Relaxed point defects in KSnO2 (P-1)

Each is one defect in a periodic cell, named by the atoms that it adds and removes. Nearby atoms may have rearranged, and its site needn't be the most stable one. Unless it was free, the lattice is the bulk crystal's, which may come from another functional.

One interstitial O atom (K16O33Sn16, charge +1, atomic moments summing to 0.7 μB), loosely relaxed in r2SCAN:
65
Lattice="-7.9978 6.4806 -0.0231 1.8302 8.0845 -6.4815 -8.6274 -5.0399 -6.5544" pbc="T T T"
K -5.96 2.92 -11.596
Sn -10.737 8.47 -11.531
O -9.219 7.147 -11.251
O -12.296 7.155 -11.204
O -8.366 2.997 -10.361
K -10.667 5.248 -9.891
K -4.079 5.284 -9.891
K -7.53 5.86 -9.768
K -13.99 5.719 -9.707
O -5.914 3.888 -8.46
O -15.51 3.905 -8.4
O -12.446 3.867 -8.37
O -7.277 10.283 -8.447
O -10.333 10.507 -8.402
Sn -7.62 2.84 -8.258
O -9.106 4.136 -8.22
K -5.479 8.177 -8.158
Sn -14.017 2.567 -8.058
K -12.192 8.218 -8.071
Sn -8.917 9.054 -8.117
K -10.776 1.745 -7.987
O -9.36 -0.495 -7.221
O -4.145 6.02 -7.102
O -5.516 12.452 -7.109
O -12.571 -0.502 -6.974
O -10.779 6.109 -7.023
O -5.988 -0.328 -6.938
O -7.335 6.143 -6.86
O -0.639 6.186 -6.84
Sn -10.855 -1.843 -6.6
Sn -7.746 -1.646 -6.56
Sn -6.943 11.057 -6.583
Sn -5.682 4.721 -6.506
Sn -12.274 4.762 -6.5
Sn -2.546 4.846 -6.533
Sn -3.858 11.313 -6.513
Sn -9.179 4.933 -6.389
O -14.039 3.472 -6.151
O -7.453 3.455 -6.192
O -8.867 9.958 -6.189
O -2.147 9.927 -6.088
O -9.236 -2.982 -6.006
O -5.336 9.927 -5.982
O -4.043 3.561 -5.916
O -10.673 3.602 -5.821
Sn -5.996 0.533 -4.999
K -9.314 1.317 -4.985
K -4.007 7.837 -4.966
K -2.701 1.365 -4.884
Sn -0.512 6.654 -4.896
Sn -7.261 7.018 -4.938
O -7.554 -0.785 -4.681
O -4.508 -0.823 -4.651
O -5.822 5.595 -4.66
O 0.859 5.279 -4.647
O -2.269 5.794 -4.595
O -8.862 5.762 -4.538
K -7.261 3.641 -3.375
K -0.665 3.537 -3.34
K -10.73 4.36 -3.16
K -4.086 4.331 -3.143
O -2.468 2.291 -1.898
O -5.495 2.356 -1.868
K -8.656 6.677 -1.602
Sn -4.018 0.982 -1.538

One interstitial O atom (K16O33Sn16, charge +3, atomic moments summing to 0.8 μB), loosely relaxed in r2SCAN:
65
Lattice="-7.9978 6.4806 -0.0231 1.8302 8.0845 -6.4815 -8.6274 -5.0399 -6.5544" pbc="T T T"
Sn -10.77 8.496 -11.564
K -6.04 2.845 -11.478
O -9.282 7.144 -11.183
O -12.285 7.17 -11.189
K -10.631 5.096 -9.966
K -4.079 5.289 -9.854
K -14.064 5.751 -9.847
K -7.584 5.751 -9.66
O -5.876 3.424 -8.416
O -15.567 4.044 -8.401
O -12.517 3.972 -8.435
K -11.858 8.078 -8.407
O -10.276 10.367 -8.315
O -7.272 10.421 -8.309
O -8.982 3.533 -8.197
K -10.934 1.642 -8.073
Sn -7.466 2.191 -8.084
Sn -14.1 2.702 -8.023
K -5.435 8.266 -8.001
Sn -8.729 9.046 -7.952
O -10.596 5.923 -7.277
O -6.508 0.264 -7.182
O -9.458 -0.396 -7.147
O -5.452 12.558 -7.099
O -12.579 -0.489 -6.981
O -4.145 5.578 -7.04
O -7.306 5.619 -6.937
O -0.659 6.237 -6.87
Sn -7.816 -1.475 -6.597
Sn -12.187 4.783 -6.591
Sn -2.279 4.952 -6.568
Sn -10.895 -1.827 -6.542
Sn -5.648 4.294 -6.518
Sn -9.166 4.679 -6.535
Sn -6.946 11.289 -6.475
Sn -3.859 11.342 -6.517
O -14.032 3.823 -6.188
O -7.232 2.739 -6.068
O -8.803 10.003 -6.057
O -2.174 9.95 -6.118
O -9.186 -2.866 -5.912
O -5.388 10.06 -5.901
O -10.765 3.558 -5.828
O -4.541 2.676 -5.741
Sn -5.812 1.151 -5.488
O -4.52 -0.337 -5.11
Sn -7.202 6.67 -5.07
K -10.377 7.779 -4.954
K -4.075 7.776 -4.986
K -9.493 1.311 -4.868
Sn -0.698 7.06 -4.883
O -5.808 5.238 -4.725
O -8.839 5.475 -4.683
O -2.292 5.725 -4.678
O 0.807 5.718 -4.622
O -7.609 -0.826 -4.542
O -7.145 0.532 -4.105
K -7.331 3.588 -3.258
K -0.689 3.784 -3.317
K -10.738 4.342 -3.184
K -4.036 4.255 -3.136
O -5.503 2.349 -1.878
O -2.421 2.309 -1.851
Sn -3.996 1.012 -1.568
K -8.646 6.736 -1.523

One interstitial O atom (K16O33Sn16, charge -1, atomic moments summing to 0.7 μB), loosely relaxed in r2SCAN:
65
Lattice="-7.9978 6.4806 -0.0231 1.8302 8.0845 -6.4815 -8.6274 -5.0399 -6.5544" pbc="T T T"
K -5.973 2.819 -11.586
O -9.184 6.978 -11.439
Sn -10.65 8.413 -11.391
O -12.29 7.129 -11.227
K -4.117 5.22 -9.865
K -10.686 5.373 -9.814
K -14.113 5.849 -9.735
K -7.595 5.864 -9.738
O -9.985 8.115 -9.336
O -15.527 3.862 -8.498
O -12.482 3.812 -8.433
O -5.918 3.932 -8.37
O -7.38 10.386 -8.407
O -8.996 3.962 -8.337
O -10.371 10.665 -8.258
K -10.767 1.674 -8.077
Sn -14.052 2.499 -8.131
Sn -7.486 2.625 -8.052
K -12.21 8.237 -7.982
K -5.629 8.292 -8.04
Sn -9.006 9.183 -7.962
O -9.378 -0.596 -7.302
O -5.533 12.542 -7.177
O -12.617 -0.612 -7.087
O -10.813 5.991 -7.062
O -6.002 -0.45 -6.952
O -4.216 6.164 -7.046
O -7.411 6.139 -6.916
Sn -10.931 -1.929 -6.75
O -0.724 6.299 -6.842
Sn -7.797 -1.755 -6.626
Sn -3.899 11.351 -6.557
Sn -12.3 4.65 -6.542
Sn -9.187 4.837 -6.495
Sn -5.699 4.804 -6.498
Sn -7.071 11.305 -6.518
Sn -2.569 5.033 -6.424
O -14.095 3.379 -6.21
O -2.261 9.853 -6.213
O -9.279 -3.11 -6.126
O -7.473 3.48 -6.119
O -8.894 10.15 -6.03
O -10.671 3.501 -5.901
O -4.071 3.673 -5.86
O -5.483 10.093 -5.939
Sn -6.036 0.403 -5.027
K -9.38 1.195 -4.995
Sn -7.41 7.046 -5.008
K -2.76 1.353 -4.916
Sn -0.669 7.14 -4.902
K -4.089 7.97 -4.897
O -7.605 -0.897 -4.729
O -4.545 -0.947 -4.686
O -5.925 5.682 -4.66
O 0.8 5.73 -4.653
O -8.956 5.725 -4.628
O -2.311 5.897 -4.563
K -7.345 3.666 -3.395
K -0.671 3.755 -3.368
K -10.763 4.325 -3.188
K -4.164 4.357 -3.194
O -2.536 2.222 -2.056
O -5.637 2.333 -1.92
Sn -4.149 0.953 -1.658
K -8.726 6.654 -1.688

K in place of one Sn atom (K17O32Sn15, charge -1), loosely relaxed in r2SCAN:
64
Lattice="-7.9978 6.4806 -0.0231 1.8302 8.0845 -6.4815 -8.6274 -5.0399 -6.5544" pbc="T T T"
Sn -10.73 8.53 -11.492
K -6.073 2.926 -11.33
O -12.308 7.231 -11.157
O -9.223 7.173 -11.214
K -10.687 5.225 -9.875
K -4.035 5.276 -9.826
K -14.051 5.681 -9.793
K -7.522 5.637 -9.667
O -5.738 3.784 -8.498
O -12.55 3.833 -8.441
O -9.113 3.824 -8.434
O -15.583 3.919 -8.401
O -7.225 10.413 -8.362
O -10.273 10.469 -8.361
K -7.491 1.858 -8.194
K -10.771 1.768 -8.127
Sn -14.107 2.541 -8.08
K -5.515 8.199 -8.065
K -12.066 8.253 -8.131
Sn -8.79 9.111 -8.037
O -9.339 -0.461 -7.181
O -10.759 5.962 -7.153
O -4.136 5.998 -7.11
O -7.347 6.046 -7.009
O -5.522 12.601 -7.048
O -12.579 -0.413 -6.949
O -6.037 -0.325 -6.95
O -0.693 6.169 -6.862
Sn -10.878 -1.778 -6.573
Sn -5.736 4.541 -6.636
Sn -9.086 4.628 -6.626
Sn -12.248 4.698 -6.563
Sn -7.754 -1.673 -6.532
Sn -2.562 4.847 -6.497
Sn -7.039 11.286 -6.479
Sn -3.905 11.413 -6.482
O -14.079 3.44 -6.17
O -8.799 9.992 -6.114
O -2.21 10.04 -6.107
O -9.283 -2.973 -5.981
O -7.458 3.406 -6.027
O -10.732 3.453 -5.916
O -4.005 3.485 -5.914
O -5.421 10.103 -5.888
Sn -7.345 6.859 -5.086
Sn -5.97 0.486 -4.979
K -2.645 1.236 -5.036
Sn -0.739 7.045 -4.954
K -4.111 7.756 -4.994
K -9.279 1.338 -4.938
O -5.82 5.549 -4.784
O -4.484 -0.884 -4.718
O -7.545 -0.821 -4.655
O -8.938 5.62 -4.731
O -2.29 5.726 -4.618
O 0.774 5.694 -4.562
K -7.284 3.723 -3.376
K -0.698 3.673 -3.388
K -10.716 4.318 -3.216
K -4.126 4.327 -3.22
O -2.483 2.381 -1.882
O -5.555 2.443 -1.836
K -8.721 6.713 -1.572
Sn -4.058 1.086 -1.548

K in place of one Sn atom (K17O32Sn15, charge -3), relaxed in r2SCAN:
64
Lattice="-7.9978 6.4806 -0.0231 1.8302 8.0845 -6.4815 -8.6274 -5.0399 -6.5544" pbc="T T T"
O -7.933 4.743 -12.384
K -6.093 2.925 -11.555
Sn -10.798 8.46 -11.468
O -9.298 7.111 -11.199
O -12.401 7.18 -11.076
K -10.587 5.183 -9.928
K -4.05 5.292 -9.923
K -7.454 5.87 -9.786
K -14.186 5.781 -9.601
O -12.419 3.958 -8.543
O -5.818 3.839 -8.413
O -8.841 3.929 -8.389
O -10.319 10.536 -8.354
O -7.294 10.463 -8.348
K -10.706 1.835 -8.17
Sn -13.872 2.463 -8.187
Sn -7.383 2.546 -8.062
K -12.06 8.179 -8.106
K -5.589 8.255 -8.061
Sn -8.848 9.154 -8.058
O -9.893 -0.443 -7.368
O -10.596 6.013 -7.152
O -4.148 6.068 -7.107
O -5.585 12.593 -7.058
O -7.299 6.066 -6.962
O -12.782 -0.526 -6.872
O -5.568 -0.197 -6.892
O -0.765 6.223 -6.837
Sn -10.995 -1.91 -6.594
K -7.758 -1.686 -6.588
Sn -12.198 4.715 -6.58
Sn -5.637 4.738 -6.525
Sn -9.048 4.827 -6.538
Sn -2.536 4.918 -6.482
Sn -7.097 11.312 -6.46
Sn -3.995 11.366 -6.436
O -13.663 3.218 -6.244
O -7.369 3.424 -6.137
O -2.398 9.933 -6.1
O -8.862 10.015 -6.112
O -10.527 3.523 -5.965
O -4.019 3.58 -5.918
O -5.536 10.105 -5.836
K -9.278 1.096 -5.17
K -2.645 1.322 -4.961
Sn -7.299 7.036 -5.002
Sn -5.787 0.475 -4.889
Sn -0.783 7.086 -4.888
K -4.102 7.913 -4.904
O -5.835 5.632 -4.682
O -4.331 -0.982 -4.643
O -8.837 5.702 -4.633
O -2.347 5.736 -4.607
O 0.721 5.721 -4.597
O -7.371 -0.555 -4.175
K -7.296 3.668 -3.397
K -0.694 3.678 -3.264
K -10.639 4.285 -3.209
K -4.103 4.359 -3.075
O -6.847 8.462 -2.347
O -2.657 2.243 -1.982
O -5.69 2.427 -1.817
Sn -4.229 1.008 -1.579
K -8.759 6.731 -1.606

K in place of one Sn atom (K17O32Sn15, charge -2, atomic moments summing to 0.8 μB), loosely relaxed in r2SCAN:
64
Lattice="-7.9978 6.4806 -0.0231 1.8302 8.0845 -6.4815 -8.6274 -5.0399 -6.5544" pbc="T T T"
O -7.927 4.756 -12.39
K -6.115 2.907 -11.529
Sn -10.811 8.456 -11.47
O -9.309 7.109 -11.22
O -12.398 7.164 -11.089
K -10.582 5.169 -9.947
K -4.048 5.276 -9.878
K -7.463 5.879 -9.781
K -14.184 5.793 -9.636
O -12.426 3.931 -8.538
O -5.817 3.843 -8.399
O -8.831 3.924 -8.379
O -10.327 10.521 -8.34
O -7.3 10.463 -8.346
K -10.672 1.82 -8.208
Sn -13.87 2.5 -8.119
Sn -7.371 2.54 -8.057
K -12.047 8.195 -8.127
K -5.6 8.262 -8.034
Sn -8.846 9.149 -8.049
O -9.9 -0.448 -7.384
O -10.591 5.999 -7.156
O -4.145 6.056 -7.094
O -5.589 12.602 -7.068
O -12.805 -0.491 -6.897
O -5.547 -0.202 -6.889
O -7.291 6.061 -6.948
O -0.775 6.224 -6.839
Sn -11.001 -1.914 -6.61
K -7.782 -1.67 -6.587
Sn -12.151 4.71 -6.576
Sn -5.632 4.733 -6.506
Sn -9.029 4.819 -6.534
Sn -2.534 4.906 -6.469
Sn -7.104 11.316 -6.464
Sn -4.003 11.375 -6.458
O -13.659 3.252 -6.216
O -7.355 3.404 -6.121
O -2.399 9.946 -6.137
O -8.86 10.012 -6.104
O -10.524 3.517 -5.965
O -4.027 3.566 -5.892
O -5.535 10.111 -5.848
K -9.313 1.121 -5.171
K -2.614 1.338 -4.966
Sn -7.305 7.036 -5.003
Sn -5.768 0.434 -4.92
Sn -0.786 7.088 -4.894
K -4.098 7.909 -4.93
O -5.834 5.645 -4.662
O -4.328 -0.979 -4.637
O -8.842 5.698 -4.64
O -2.344 5.735 -4.599
O 0.719 5.724 -4.601
O -7.366 -0.497 -4.181
K -7.324 3.697 -3.383
K -0.691 3.677 -3.276
K -10.639 4.274 -3.193
K -4.09 4.358 -3.083
O -6.841 8.423 -2.317
O -2.659 2.237 -2.001
O -5.696 2.431 -1.851
Sn -4.239 1.019 -1.602
K -8.79 6.713 -1.595

K in place of one O atom (K17O31Sn16, charge +1), loosely relaxed in r2SCAN:
64
Lattice="-7.9978 6.4806 -0.0231 1.8302 8.0845 -6.4815 -8.6274 -5.0399 -6.5544" pbc="T T T"
Sn -10.801 8.17 -11.588
K -6.046 2.799 -11.487
O -9.287 6.883 -11.302
O -12.391 6.985 -11.206
K -10.705 5.1 -9.961
K -14.221 5.843 -9.687
K -7.635 5.808 -9.679
K -4.426 5.969 -9.395
O -12.504 3.883 -8.566
O -8.91 3.922 -8.389
O -5.874 3.99 -8.38
O -7.392 10.57 -8.391
O -15.603 3.948 -8.314
O -10.423 10.768 -8.321
K -10.764 1.71 -8.222
K -12.061 8.378 -8.225
Sn -14.057 2.61 -8.084
Sn -7.394 2.603 -8.08
Sn -8.969 9.307 -8.114
K -5.762 8.396 -7.866
O -9.648 -0.645 -7.268
O -10.598 6.077 -7.255
O -5.475 -0.024 -7.155
O -5.573 12.558 -7.104
O -12.718 -0.679 -7.024
O -7.339 6.173 -6.907
O -4.217 6.179 -6.893
Sn -12.201 4.869 -6.767
O -0.813 6.291 -6.768
Sn -11.037 -2.054 -6.69
Sn -9.09 4.864 -6.573
Sn -4.049 11.25 -6.553
Sn -7.985 -1.706 -6.472
Sn -7.139 11.354 -6.468
Sn -5.691 4.773 -6.441
Sn -2.592 4.992 -6.373
O -13.869 3.476 -6.226
O -2.356 9.806 -6.202
O -7.433 3.464 -6.142
O -10.644 3.595 -6.066
O -8.927 10.054 -6.149
O -9.394 -3.16 -5.998
O -4.073 3.605 -5.881
O -5.612 10.063 -5.894
Sn -6.089 0.368 -5.26
K -9.379 1.288 -5.229
K -2.758 1.349 -5.034
Sn -7.384 7.023 -4.944
O -4.559 -0.904 -4.77
Sn -0.762 7.118 -4.832
K -4.135 7.914 -4.813
O -8.946 5.715 -4.689
O -5.94 5.624 -4.602
O 0.721 5.732 -4.603
O -2.33 5.787 -4.492
K -12.285 2.99 -4.32
K -7.359 3.661 -3.403
K -0.735 3.683 -3.358
K -4.182 4.305 -3.146
K -10.577 4.731 -2.946
O -2.616 2.11 -2.001
O -5.727 2.292 -1.91
Sn -4.258 0.893 -1.658
K -8.63 6.732 -1.593

K in place of one O atom (K17O31Sn16, charge +3), loosely relaxed in r2SCAN:
64
Lattice="-7.9978 6.4806 -0.0231 1.8302 8.0845 -6.4815 -8.6274 -5.0399 -6.5544" pbc="T T T"
K -13.985 9.209 -11.667
Sn -10.698 8.45 -11.465
O -12.312 7.205 -11.167
O -9.26 7.006 -11.114
K -8.059 4.283 -9.974
K -10.945 5.238 -10.024
K -4.132 5.184 -9.923
K -14.149 5.801 -9.804
K -7.315 6.828 -9.414
O -12.493 3.773 -8.513
O -15.564 4.043 -8.385
O -7.281 10.354 -8.36
O -10.375 10.475 -8.386
O -6.041 3.391 -8.302
K -10.934 1.43 -8.163
Sn -14.161 2.596 -8.125
K -12.009 8.114 -8.131
Sn -8.899 9.147 -7.975
K -5.33 8.414 -7.904
Sn -7.499 1.965 -7.789
O -10.463 5.595 -7.407
O -4.283 5.893 -7.208
O -9.438 -0.481 -7.065
O -5.523 12.537 -7.116
O -6.438 0.321 -7.018
O -7.426 5.789 -6.971
O -12.562 -0.48 -6.915
O -0.791 6.139 -6.895
Sn -12.092 4.496 -6.655
Sn -5.68 4.505 -6.573
Sn -10.895 -1.87 -6.529
Sn -7.8 -1.596 -6.525
Sn -2.604 4.832 -6.522
Sn -7.044 11.255 -6.501
Sn -3.903 11.375 -6.493
O -13.985 3.593 -6.258
Sn -9.066 4.674 -6.271
O -7.615 3.199 -6.07
O -8.871 9.999 -6.088
O -2.192 9.957 -6.105
O -4.045 3.422 -5.952
O -9.219 -2.987 -5.895
O -10.592 3.336 -5.912
O -5.425 10.092 -5.86
O -4.352 -0.744 -5.103
Sn -7.262 6.885 -5.071
Sn -5.901 0.589 -4.953
Sn -0.831 6.948 -4.99
K -2.581 1.381 -4.924
K -4.095 7.773 -4.947
K -9.335 1.281 -4.845
O -5.893 5.432 -4.76
O -7.386 -0.81 -4.688
O -2.405 5.682 -4.658
O 0.742 5.691 -4.654
O -8.895 5.687 -4.542
K -7.3 3.662 -3.266
K -0.713 3.75 -3.344
K -4.149 4.241 -3.209
K -10.843 4.374 -3.137
O -2.437 2.333 -1.858
O -5.521 2.401 -1.826
Sn -4.012 1.048 -1.569
K -8.724 6.677 -1.613

K in place of one O atom (K17O31Sn16, charge -1), loosely relaxed in r2SCAN:
64
Lattice="-7.9978 6.4806 -0.0231 1.8302 8.0845 -6.4815 -8.6274 -5.0399 -6.5544" pbc="T T T"
Sn -10.919 8.562 -11.676
O -9.333 7.337 -11.407
K -6.261 2.337 -11.32
O -12.342 7.132 -11.186
K -10.644 5.224 -9.941
K -14.039 5.782 -9.709
K -7.609 6.036 -9.729
O -12.572 3.592 -9.374
K -3.73 5.667 -9.411
O -5.776 3.943 -8.48
O -8.822 3.994 -8.397
O -7.276 10.291 -8.443
O -10.29 10.365 -8.384
O -15.486 4.144 -8.252
K -10.727 2.001 -8.183
Sn -7.345 2.613 -8.152
Sn -13.863 2.854 -8.073
K -12.055 8.171 -8.142
Sn -8.837 8.975 -8.135
K -5.56 8.174 -8.031
O -10.099 -0.471 -7.819
O -10.577 5.952 -7.142
O -5.621 12.48 -7.099
Sn -8.245 -0.876 -6.956
O -12.867 -0.513 -7.043
O -4.06 5.947 -6.986
O -0.755 6.011 -6.882
O -7.232 6.116 -6.864
O -5.475 -0.106 -6.832
Sn -11.145 -1.824 -6.734
Sn -7.087 11.122 -6.552
Sn -5.588 4.66 -6.505
Sn -2.486 4.703 -6.482
Sn -8.981 4.817 -6.509
Sn -3.999 11.283 -6.514
Sn -12.13 4.755 -6.402
O -7.305 3.4 -6.2
O -8.811 9.776 -6.189
O -9.388 -2.632 -6.091
O -2.268 9.957 -6.127
O -4.003 3.424 -5.941
O -5.49 9.985 -5.92
O -10.371 3.513 -5.818
K -3.989 7.807 -5.161
K -7.079 -3.092 -5.146
K -2.627 1.251 -4.967
Sn -5.856 0.508 -4.863
Sn -7.186 6.937 -4.892
Sn -0.762 6.857 -4.94
K -9.257 1.332 -4.779
O 0.694 5.445 -4.652
O -5.773 5.494 -4.64
O -2.267 5.542 -4.621
O -8.776 5.689 -4.609
O -4.257 -0.845 -4.522
O -7.286 -0.754 -4.11
K -0.699 3.445 -3.504
K -7.228 3.603 -3.394
K -10.491 4.296 -3.16
K -4.022 4.269 -3.142
O -2.609 2.089 -1.988
O -5.626 2.301 -1.845
Sn -4.18 0.876 -1.568
K -8.547 6.872 -1.487

K in place of one O atom (K17O31Sn16, charge -3), loosely relaxed in r2SCAN:
64
Lattice="-7.9978 6.4806 -0.0231 1.8302 8.0845 -6.4815 -8.6274 -5.0399 -6.5544" pbc="T T T"
K -6.145 2.774 -11.408
O -9.336 6.692 -11.078
Sn -10.691 8.157 -11.137
O -12.379 7.037 -10.964
K -4.08 5.554 -9.839
K -10.858 4.845 -9.743
K -7.405 5.812 -9.67
K -14.211 5.754 -9.625
O -12.737 2.848 -9.123
K -10.459 1.523 -8.488
O -5.812 3.794 -8.505
O -15.725 4.004 -8.544
O -10.273 10.562 -8.443
O -8.881 3.843 -8.349
O -7.251 10.48 -8.349
K -11.959 8.433 -8.169
Sn -8.798 9.155 -8.124
Sn -7.346 2.465 -8.027
K -5.662 8.243 -7.855
O -4.132 6.024 -7.202
O -9.625 -0.702 -7.105
O -10.49 6.176 -7.129
O -7.301 5.937 -6.992
O -0.755 6.22 -6.9
O -5.61 12.589 -6.948
O -12.659 -0.479 -6.719
Sn -12.404 5.431 -6.654
Sn -11.073 -2.022 -6.56
O -5.579 0.673 -6.64
K -12.373 2.433 -6.558
Sn -5.634 4.676 -6.594
Sn -2.516 4.912 -6.56
Sn -7.926 -2.046 -6.543
Sn -9.033 4.795 -6.506
Sn -7.094 11.26 -6.45
Sn -4 11.403 -6.376
O -8.867 10.028 -6.167
O -9.575 -3.334 -6.093
O -7.232 3.32 -6.143
O -2.384 9.916 -6.128
O -3.951 3.571 -5.979
O -10.212 3.379 -5.753
O -5.504 10.102 -5.798
K -9.162 1.069 -5.08
K -4.086 7.806 -5.118
K -2.545 1.403 -5.005
Sn -0.77 7.08 -4.986
Sn -7.23 7.021 -4.882
O -5.761 5.557 -4.792
O -2.307 5.734 -4.667
O -4.337 -0.7 -4.615
O -8.827 5.742 -4.615
O 0.661 5.661 -4.589
Sn -5.774 0.855 -4.537
O -7.311 -0.292 -3.926
K -0.836 3.687 -3.388
K -7.351 3.78 -3.379
K -10.661 4.293 -3.314
K -4.158 4.408 -3.159
Sn -5.992 7.261 -2.069
O -2.698 2.302 -1.972
O -5.68 2.603 -1.766
Sn -4.328 1.079 -1.683
K -9.018 6.548 -1.663

K in place of one O atom (K17O31Sn16, charge +2, atomic moments summing to 0.7 μB), loosely relaxed in r2SCAN:
64
Lattice="-7.9978 6.4806 -0.0231 1.8302 8.0845 -6.4815 -8.6274 -5.0399 -6.5544" pbc="T T T"
K -13.951 9.205 -11.686
Sn -10.701 8.447 -11.473
O -12.306 7.188 -11.164
O -9.276 7.001 -11.123
K -7.973 4.243 -10.015
K -10.908 5.239 -9.941
K -4.133 5.225 -9.886
K -14.148 5.812 -9.784
K -7.362 6.815 -9.438
O -12.531 3.811 -8.466
O -15.58 4.065 -8.384
O -7.262 10.344 -8.366
O -10.348 10.495 -8.399
O -5.982 3.434 -8.339
K -12.006 8.141 -8.16
K -10.904 1.5 -8.131
Sn -14.175 2.623 -8.096
Sn -8.894 9.152 -7.992
K -5.356 8.354 -7.864
Sn -7.43 2.007 -7.778
O -10.719 5.851 -7.267
O -4.241 5.898 -7.171
O -9.465 -0.477 -7.07
O -5.514 12.523 -7.119
O -6.389 0.286 -6.975
O -7.278 5.893 -6.993
O -12.571 -0.491 -6.921
O -0.769 6.139 -6.897
Sn -12.164 4.566 -6.58
Sn -9.092 4.64 -6.583
Sn -10.904 -1.877 -6.536
Sn -7.807 -1.563 -6.525
Sn -5.668 4.504 -6.549
Sn -2.586 4.83 -6.522
Sn -7.039 11.246 -6.507
Sn -3.901 11.352 -6.485
O -14.047 3.61 -6.222
O -2.195 9.949 -6.087
O -8.856 9.997 -6.103
O -7.431 3.174 -6.039
O -10.667 3.356 -5.954
O -9.223 -2.982 -5.921
O -4.012 3.42 -5.949
O -5.429 10.08 -5.853
Sn -7.312 6.816 -5.065
K -2.606 1.25 -5.037
Sn -0.816 6.947 -4.987
O -4.467 -0.835 -4.902
Sn -5.931 0.592 -4.896
K -9.335 1.355 -4.885
K -4.124 7.739 -4.902
O -8.914 5.55 -4.75
O -7.462 -0.769 -4.675
O -5.856 5.444 -4.725
O -2.377 5.675 -4.65
O 0.754 5.686 -4.662
K -0.726 3.717 -3.365
K -7.297 3.657 -3.303
K -4.124 4.207 -3.209
K -10.778 4.35 -3.194
O -2.452 2.307 -1.852
O -5.529 2.372 -1.815
K -8.721 6.684 -1.607
Sn -4.023 1.015 -1.549

K in place of one O atom (K17O31Sn16, charge -2, atomic moments summing to 0.6 μB), loosely relaxed in r2SCAN:
64
Lattice="-7.9978 6.4806 -0.0231 1.8302 8.0845 -6.4815 -8.6274 -5.0399 -6.5544" pbc="T T T"
K -6.143 2.753 -11.361
O -9.319 6.692 -11.075
Sn -10.683 8.14 -11.144
O -12.372 7.023 -10.978
K -10.851 4.846 -9.75
K -4.08 5.567 -9.811
K -14.21 5.763 -9.605
K -7.415 5.813 -9.642
O -12.739 2.864 -9.116
O -5.818 3.814 -8.471
O -15.69 3.928 -8.509
K -10.487 1.52 -8.412
O -7.25 10.508 -8.359
O -10.281 10.579 -8.429
O -8.882 3.864 -8.345
K -11.959 8.44 -8.149
Sn -8.801 9.19 -8.134
Sn -7.352 2.476 -8.019
K -5.638 8.28 -7.933
O -4.13 6.036 -7.176
O -9.528 -0.749 -7.06
O -10.474 6.207 -7.13
O -7.3 6.006 -6.967
O -0.75 6.216 -6.88
O -5.58 12.603 -6.939
O -12.628 -0.476 -6.724
O -5.628 0.664 -6.679
Sn -12.387 5.453 -6.675
Sn -5.62 4.688 -6.573
Sn -7.927 -2.074 -6.499
Sn -11.048 -2.036 -6.548
K -12.508 2.428 -6.499
Sn -9.07 4.779 -6.51
Sn -2.512 4.912 -6.539
Sn -7.08 11.275 -6.455
Sn -3.989 11.39 -6.387
O -8.852 10.008 -6.168
O -9.564 -3.361 -6.063
O -7.266 3.37 -6.137
O -2.366 9.911 -6.13
O -3.96 3.577 -5.951
O -10.3 3.385 -5.798
O -5.505 10.094 -5.818
K -9.212 1.097 -5.081
K -4.06 7.834 -5.141
K -2.57 1.411 -4.986
Sn -7.273 6.997 -5.031
Sn -0.761 7.066 -4.954
O -5.778 5.589 -4.771
O -4.356 -0.681 -4.632
Sn -5.83 0.833 -4.582
O -8.835 5.732 -4.631
O -2.296 5.714 -4.643
O 0.683 5.656 -4.585
O -7.364 -0.353 -4.023
K -0.78 3.669 -3.379
K -7.34 3.782 -3.374
K -10.677 4.306 -3.324
K -4.143 4.375 -3.179
Sn -5.969 7.221 -2.211
O -2.663 2.313 -1.962
O -5.661 2.589 -1.778
Sn -4.292 1.083 -1.682
K -8.987 6.538 -1.646

Sn in place of one K atom (K15O32Sn17, charge +1), loosely relaxed in r2SCAN:
64
Lattice="-7.9978 6.4806 -0.0231 1.8302 8.0845 -6.4815 -8.6274 -5.0399 -6.5544" pbc="T T T"
Sn -14.12 8.63 -11.588
Sn -10.735 8.543 -11.529
O -9.312 7.134 -11.203
O -12.471 7.282 -11.207
K -4.111 5.14 -9.93
K -10.675 5.221 -9.855
K -7.479 5.757 -9.756
K -14.124 5.709 -9.642
O -12.498 3.814 -8.461
O -15.581 3.864 -8.391
O -8.939 3.912 -8.393
O -7.243 10.406 -8.417
O -5.831 3.881 -8.333
O -10.316 10.451 -8.344
K -10.699 1.731 -8.142
Sn -14.066 2.515 -8.079
Sn -7.408 2.592 -8.101
K -5.519 8.179 -8.126
Sn -8.826 9.089 -8.084
K -12.104 8.245 -8.042
O -9.378 -0.514 -7.154
O -10.746 5.98 -7.164
O -4.11 6.06 -7.079
O -12.641 -0.485 -6.932
O -5.981 -0.412 -6.929
O -7.347 6.101 -6.919
O -0.678 6.143 -6.879
O -5.504 12.653 -6.938
Sn -10.887 -1.819 -6.571
Sn -12.267 4.681 -6.568
Sn -7.769 -1.73 -6.528
Sn -5.639 4.741 -6.497
Sn -9.136 4.796 -6.547
Sn -2.527 4.867 -6.495
Sn -7.073 11.2 -6.545
Sn -3.874 11.302 -6.53
O -14.027 3.418 -6.192
O -7.451 3.418 -6.15
O -8.783 9.98 -6.129
O -2.259 9.981 -6.109
O -9.325 -3.008 -5.98
O -10.662 3.49 -5.964
O -4.012 3.572 -5.862
O -5.441 10.092 -5.929
Sn -5.966 0.429 -4.994
K -9.263 1.283 -5.019
K -2.687 1.293 -4.964
Sn -7.363 6.969 -4.998
Sn -0.743 7.097 -5.005
K -4.106 7.829 -4.92
O -7.543 -0.864 -4.664
O -4.462 -0.916 -4.706
O -5.853 5.624 -4.669
O -8.92 5.661 -4.666
O 0.91 5.765 -4.687
O -2.229 5.745 -4.62
K -7.292 3.67 -3.441
K -0.674 3.75 -3.321
K -10.749 4.3 -3.218
K -4.098 4.367 -3.171
O -5.582 2.412 -1.892
O -2.525 2.374 -1.895
Sn -4.068 1.047 -1.6
K -8.727 6.773 -1.636
